Relaxed structures from a DFT study of the reaction Hf(NEtMe)4 → Hf(NEtMe)3* + NEtMe* (dissociative adsorption) on bare Si(100), with buckled dimers (p(2×2))

They can include metastable forms and reference structures, such as a clean host or a free molecule. Learned potentials proposed many of the starting structures, and made any amorphous part.

A slab (C12H48HfN4Si56), relaxed in r2SCAN+rVV10 with the first 32 atoms held:
121
Lattice="10.8715 0 0 0 10.8715 0 0 0 30" pbc="T T F"
H 0.814 0.797 6.007
H 6.227 0.815 6
H 1.92 1.904 6.007
H 7.338 1.927 6
H 3.515 3.532 6.007
H 8.969 3.509 6
H 4.622 4.638 6.007
H 10.08 4.62 6
H 6.25 6.233 6.007
H 0.791 6.251 6
H 7.356 7.339 6.007
H 1.903 7.362 6
H 3.533 8.945 6
H 8.951 8.968 6.007
H 4.644 10.056 6
H 10.057 10.074 6.007
Si 0 0 6.928
Si 5.436 0 6.928
Si 2.718 2.718 6.928
Si 8.154 2.718 6.928
Si 0 5.436 6.928
Si 5.436 5.436 6.928
Si 2.718 8.154 6.928
Si 8.154 8.154 6.928
Si 4.077 1.359 8.287
Si 9.513 1.359 8.287
Si 1.359 4.077 8.287
Si 6.795 4.077 8.287
Si 4.077 6.795 8.287
Si 9.513 6.795 8.287
Si 1.359 9.513 8.287
Si 6.795 9.513 8.287
Si 8.144 0.001 9.647
Si 5.473 2.678 9.632
Si 8.175 5.418 9.644
Si 2.69 5.461 9.631
Si 0.042 8.114 9.642
Si 5.393 8.197 9.644
Si 10.851 2.748 9.65
Si 2.724 10.865 9.658
Si 4.05 4.04 10.868
Si 6.78 6.806 10.898
Si 9.547 9.497 10.918
Si 1.344 1.374 10.955
Si 6.801 1.34 11.08
Si 9.524 4.098 11.09
Si 1.381 6.791 11.101
Si 4.057 9.527 11.104
Si 5.371 5.436 12.149
Si 8.159 8.143 12.229
Si 2.735 2.733 12.263
Si 0.015 10.84 12.271
Si 5.417 0.028 12.503
Si 8.187 2.686 12.454
Si 0.041 5.423 12.511
Si 2.689 8.187 12.526
Si 6.708 4.152 13.591
Si 4.224 6.774 13.688
Si 6.83 9.417 13.712
Si 3.88 1.355 13.769
Si 9.685 1.379 13.774
Si 1.388 3.9 13.784
Si 9.581 6.956 13.758
Si 1.294 9.639 13.803
Si 7.511 6.178 14.413
Si 8.872 10.215 14.491
Si 4.976 3.183 14.859
Si 3.172 5.021 14.879
Si 5.916 7.71 15.067
Si 2.213 0.446 15.181
Si 0.494 2.202 15.209
Si 10.456 8.648 15.163
H 7.594 2.61 15.651
H 2.211 7.539 16.119
H 5.864 0.659 16.329
H 3.907 7.351 16.542
N 5.68 2.768 16.573
C 7.187 2.929 16.618
N 2.778 5.567 16.645
H 0.673 5.794 16.584
H 7.404 3.998 16.704
H 4.251 1.192 16.764
H 1.203 4.122 16.781
C 2.895 7.056 16.83
C 5.311 1.376 16.946
C 1.415 5.151 17.072
H 2.597 2.499 17.334
H 7.88 1.067 17.497
Hf 4.489 4.432 17.531
H 7.921 6.977 17.526
H 8.971 2.431 17.634
C 7.919 2.139 17.689
H 5.511 7.602 17.931
H 5.534 1.194 17.999
H 1.317 5.247 18.155
C 2.59 7.544 18.233
H 2.841 8.606 18.275
C 2.608 2.483 18.436
N 5.754 5.624 18.506
C 7.559 7.355 18.485
H 1.534 7.45 18.485
H 7.703 8.437 18.479
H 2.87 1.455 18.71
H 7.558 2.323 18.701
H 1.576 2.682 18.746
C 6.082 7.036 18.669
N 3.541 3.456 18.987
H 3.185 7.02 18.986
H 7.581 4.736 19.149
H 6.154 3.725 19.343
H 8.177 6.942 19.284
C 6.517 4.76 19.401
H 5.755 7.362 19.669
C 3.585 3.465 20.448
H 6.408 5.074 20.448
H 2.387 5.237 20.748
H 4.122 5.55 20.68
H 2.811 2.786 20.821
H 4.541 3.058 20.805
C 3.366 4.849 21.038
H 3.416 4.816 22.128

A slab (C12H48HfN4Si56), relaxed in r2SCAN+rVV10 with the first 32 atoms held:
121
Lattice="10.8715 0 0 0 10.8715 0 0 0 30" pbc="T T F"
H 0.814 0.797 6.007
H 6.227 0.815 6
H 1.92 1.904 6.007
H 7.338 1.927 6
H 3.515 3.532 6.007
H 8.969 3.509 6
H 4.622 4.638 6.007
H 10.08 4.62 6
H 6.25 6.233 6.007
H 0.791 6.251 6
H 7.356 7.339 6.007
H 1.903 7.362 6
H 3.533 8.945 6
H 8.951 8.968 6.007
H 4.644 10.056 6
H 10.057 10.074 6.007
Si 0 0 6.928
Si 5.436 0 6.928
Si 2.718 2.718 6.928
Si 8.154 2.718 6.928
Si 0 5.436 6.928
Si 5.436 5.436 6.928
Si 2.718 8.154 6.928
Si 8.154 8.154 6.928
Si 4.077 1.359 8.287
Si 9.513 1.359 8.287
Si 1.359 4.077 8.287
Si 6.795 4.077 8.287
Si 4.077 6.795 8.287
Si 9.513 6.795 8.287
Si 1.359 9.513 8.287
Si 6.795 9.513 8.287
Si 8.153 0.01 9.648
Si 5.475 2.681 9.634
Si 10.827 2.762 9.642
Si 2.69 5.464 9.63
Si 0.04 8.113 9.645
Si 5.407 8.173 9.649
Si 2.737 10.849 9.643
Si 8.162 5.428 9.657
Si 1.347 1.375 10.894
Si 4.109 4.105 10.868
Si 9.528 9.48 10.923
Si 6.784 6.81 10.953
Si 6.817 1.353 11.081
Si 9.499 4.097 11.105
Si 1.362 6.769 11.104
Si 4.057 9.499 11.088
Si 2.71 2.785 12.149
Si 0.01 0.004 12.231
Si 5.424 5.42 12.255
Si 8.187 8.137 12.276
Si 8.132 2.735 12.505
Si 10.841 5.458 12.533
Si 2.734 8.107 12.509
Si 5.471 10.835 12.451
Si 4.002 1.441 13.577
Si 9.623 1.338 13.727
Si 1.374 3.916 13.705
Si 6.799 4.274 13.759
Si 4.263 6.761 13.781
Si 9.385 6.855 13.809
Si 6.777 9.343 13.774
Si 1.201 9.44 13.753
Si 1.957 0.651 14.375
Si 8.809 10.169 14.48
Si 4.964 3.181 14.84
Si 3.141 4.967 14.873
Si 0.445 2.238 15.13
Si 7.697 5.933 15.174
Si 5.953 7.663 15.214
Si 10.371 8.583 15.155
H 0.632 5.999 16.023
H 5.732 0.446 16.061
H 7.394 2.247 16.073
H 4.036 0.839 16.338
H 2.536 7.471 16.272
N 5.354 2.487 16.555
H 0.736 4.318 16.598
N 2.583 5.393 16.635
C 5.048 1.04 16.679
H 7.013 3.768 16.848
C 1.098 5.334 16.758
H 4.089 6.877 16.801
C 6.805 2.696 16.885
C 3.017 6.787 16.984
H 2.308 0.072 17.059
H 5.787 5.531 17.378
Hf 3.722 3.666 17.545
H 5.144 0.72 17.717
H 0.791 5.669 17.747
C 2.224 0.056 18.148
H 7.266 1.006 18.182
H 0.633 1.479 18.201
C 7.243 2.096 18.208
H 8.262 2.433 18.409
C 2.694 7.233 18.398
H 1.565 10.093 18.393
N 2.378 2.56 18.541
C 5.713 5.602 18.479
H 7.736 6.272 18.482
H 1.63 7.414 18.552
H 3.214 8.177 18.574
H 3.206 10.731 18.581
C 1.609 1.324 18.687
H 5.287 6.596 18.676
H 7.579 4.582 18.948
H 6.604 2.422 19.032
H 0.648 3.683 19.045
N 4.794 4.568 18.966
C 7.124 5.566 19.045
H 3.049 6.518 19.143
H 2.16 4.575 19.236
C 1.698 3.584 19.344
H 1.41 1.187 19.76
H 7.138 5.855 20.098
H 1.738 3.336 20.412
C 4.72 4.488 20.41
H 3.984 3.744 20.713
H 5.683 4.197 20.843
H 4.442 5.456 20.852

A slab (C12H48HfN4Si56), relaxed in r2SCAN+rVV10 with the first 32 atoms held:
121
Lattice="10.8715 0 0 0 10.8715 0 0 0 30" pbc="T T F"
H 0.814 0.797 6.007
H 6.227 0.815 6
H 1.92 1.904 6.007
H 7.338 1.927 6
H 3.515 3.532 6.007
H 8.969 3.509 6
H 4.622 4.638 6.007
H 10.08 4.62 6
H 6.25 6.233 6.007
H 0.791 6.251 6
H 7.356 7.339 6.007
H 1.903 7.362 6
H 3.533 8.945 6
H 8.951 8.968 6.007
H 4.644 10.056 6
H 10.057 10.074 6.007
Si 0 0 6.928
Si 5.436 0 6.928
Si 2.718 2.718 6.928
Si 8.154 2.718 6.928
Si 0 5.436 6.928
Si 5.436 5.436 6.928
Si 2.718 8.154 6.928
Si 8.154 8.154 6.928
Si 4.077 1.359 8.287
Si 9.513 1.359 8.287
Si 1.359 4.077 8.287
Si 6.795 4.077 8.287
Si 4.077 6.795 8.287
Si 9.513 6.795 8.287
Si 1.359 9.513 8.287
Si 6.795 9.513 8.287
Si 5.481 2.676 9.642
Si 10.817 2.772 9.639
Si 2.707 5.446 9.647
Si 8.166 5.425 9.646
Si 0.039 8.112 9.645
Si 5.397 8.192 9.639
Si 2.727 10.862 9.639
Si 8.148 0.006 9.651
Si 1.331 1.386 10.883
Si 4.108 4.065 10.907
Si 6.78 6.816 10.907
Si 9.526 9.479 10.925
Si 6.827 1.351 11.095
Si 9.488 4.1 11.111
Si 1.362 6.766 11.096
Si 4.059 9.528 11.082
Si 0.002 0.012 12.221
Si 2.707 2.722 12.204
Si 5.469 5.418 12.232
Si 8.169 8.119 12.257
Si 5.438 0.004 12.472
Si 8.147 2.73 12.529
Si 10.856 5.445 12.529
Si 2.713 8.149 12.476
Si 4.068 1.495 13.71
Si 1.351 3.92 13.747
Si 4.197 6.767 13.71
Si 6.821 9.41 13.73
Si 1.229 9.518 13.734
Si 9.684 1.379 13.765
Si 6.665 4.123 13.784
Si 9.448 6.895 13.811
Si 2.034 0.692 14.475
Si 3.409 4.715 14.477
Si 8.876 10.194 14.49
Si 7.592 5.957 14.983
Si 5.939 7.661 15.02
Si 10.438 8.614 15.146
Si 0.478 2.267 15.226
Si 4.973 3.132 15.15
H 8.311 3.139 15.929
H 3.623 8.871 16.348
H 4.301 10.488 16.443
H 3.263 6.891 16.688
H 9.919 5.394 16.803
N 7.801 5.743 16.791
C 8.212 3.245 17.013
H 6.326 4.273 17.06
H 2.788 5.248 17.087
H 9.433 7.07 17.058
C 3.946 9.64 17.052
C 9.164 6.036 17.273
H 7.734 2.339 17.386
H 9.216 3.3 17.434
C 7.36 4.45 17.367
C 3.151 6.197 17.53
H 3.056 9.981 17.604
H 5.498 1.04 17.694
Hf 5.922 7.333 17.773
H 1.176 6.976 17.917
H 6.992 0.138 17.972
N 4.967 9.144 17.96
N 4.459 5.972 18.123
H 8.392 8.907 18.104
C 6.062 0.474 18.439
H 9.198 5.888 18.355
H 7.357 4.579 18.458
C 2.089 6.754 18.474
H 4.216 3.921 18.554
H 2.451 7.68 18.927
C 5.278 10.148 18.972
C 4.47 4.865 19.059
C 8.341 8.536 19.136
H 6.316 1.16 19.252
H 1.839 6.05 19.269
N 7.232 7.619 19.291
H 9.319 8.085 19.348
H 4.339 10.509 19.423
H 5.46 4.742 19.504
H 8.226 9.414 19.79
H 5.848 9.674 19.773
H 3.761 5.01 19.884
H 8.052 5.313 20.639
H 5.998 6.735 20.714
C 6.989 7.204 20.661
C 8.029 6.237 21.221
H 9.029 6.674 21.199
H 6.937 8.093 21.311
H 7.8 5.982 22.257

A slab (C12H48HfN4Si56), relaxed in r2SCAN+rVV10 with the first 32 atoms held:
121
Lattice="10.8715 0 0 0 10.8715 0 0 0 30" pbc="T T F"
H 0.814 0.798 6.007
H 6.227 0.815 6
H 1.92 1.904 6.007
H 7.338 1.927 6
H 3.515 3.532 6.007
H 8.969 3.509 6
H 4.622 4.638 6.007
H 10.08 4.62 6
H 6.25 6.233 6.007
H 0.791 6.251 6
H 7.356 7.339 6.007
H 1.903 7.362 6
H 3.533 8.945 6
H 8.951 8.968 6.007
H 4.644 10.056 6
H 10.057 10.074 6.007
Si 0 0 6.928
Si 5.436 0 6.928
Si 2.718 2.718 6.928
Si 8.154 2.718 6.928
Si 0 5.436 6.928
Si 5.436 5.436 6.928
Si 2.718 8.154 6.928
Si 8.154 8.154 6.928
Si 4.077 1.359 8.287
Si 9.513 1.359 8.287
Si 1.359 4.077 8.287
Si 6.795 4.077 8.287
Si 4.077 6.795 8.287
Si 9.513 6.795 8.287
Si 1.359 9.513 8.287
Si 6.795 9.513 8.287
Si 2.728 0 9.646
Si 5.479 2.663 9.639
Si 10.843 2.762 9.647
Si 2.693 5.446 9.64
Si 8.178 5.427 9.64
Si 0.029 8.11 9.649
Si 5.393 8.211 9.637
Si 8.145 10.87 9.647
Si 1.359 1.394 10.93
Si 4.08 4.041 10.879
Si 6.793 6.835 10.877
Si 9.512 9.477 10.933
Si 6.815 1.322 11.095
Si 9.517 4.103 11.095
Si 1.356 6.769 11.098
Si 4.057 9.548 11.095
Si 5.435 5.441 12.114
Si 0.001 0.001 12.215
Si 2.728 2.739 12.278
Si 8.144 8.132 12.284
Si 8.166 2.715 12.459
Si 2.711 8.154 12.465
Si 5.439 10.867 12.535
Si 0 5.436 12.552
Si 6.678 4.155 13.591
Si 4.206 6.725 13.608
Si 9.641 1.343 13.729
Si 1.232 9.53 13.727
Si 4.12 1.534 13.811
Si 1.407 3.952 13.806
Si 9.463 6.913 13.812
Si 6.749 9.328 13.822
Si 2.059 0.704 14.496
Si 8.811 10.168 14.492
Si 3.33 4.923 14.823
Si 7.529 5.952 14.82
Si 5.067 3.302 15.077
Si 5.797 7.584 15.13
Si 0.451 2.228 15.156
Si 10.419 8.647 15.151
H 9.374 4.193 16.01
H 2.948 7.549 15.959
H 7.857 3.312 16.14
H 1.416 6.671 16.132
C 8.47 4.075 16.626
N 7.705 5.358 16.583
N 3.148 5.53 16.588
C 2.414 6.817 16.565
H 1.394 4.361 16.824
H 9.504 6.422 16.979
Hf 5.439 5.358 17.246
H 8.017 7.367 17.173
H 4.012 1.703 17.276
C 8.467 6.386 17.333
H 6.371 2.36 17.422
H 2.875 3.607 17.395
C 2.326 4.55 17.371
H 2.29 7.222 17.569
H 4.257 8.067 17.742
H 4.966 0.427 18.028
H 9.224 2.594 17.969
C 8.876 3.627 18.019
C 4.594 1.446 18.164
C 5.767 2.405 18.328
H 9.696 4.228 18.416
H 8.465 6.166 18.399
N 5.388 3.805 18.59
C 4.867 8.024 18.639
H 5.556 8.875 18.579
H 8.035 3.679 18.713
N 5.582 6.758 18.726
C 1.992 5.013 18.78
H 1.19 5.753 18.785
H 3.929 1.444 19.029
H 6.404 2.061 19.157
H 2.859 5.45 19.277
H 1.657 4.158 19.371
H 7.91 8.091 19.395
H 4.217 8.17 19.516
C 4.953 3.902 19.977
H 6.922 5.749 19.96
C 6.343 6.676 19.971
H 4.111 3.229 20.178
H 4.627 4.907 20.223
C 7.271 7.86 20.247
H 6.711 8.76 20.5
H 5.762 3.622 20.667
H 5.652 6.599 20.826
H 7.911 7.623 21.1
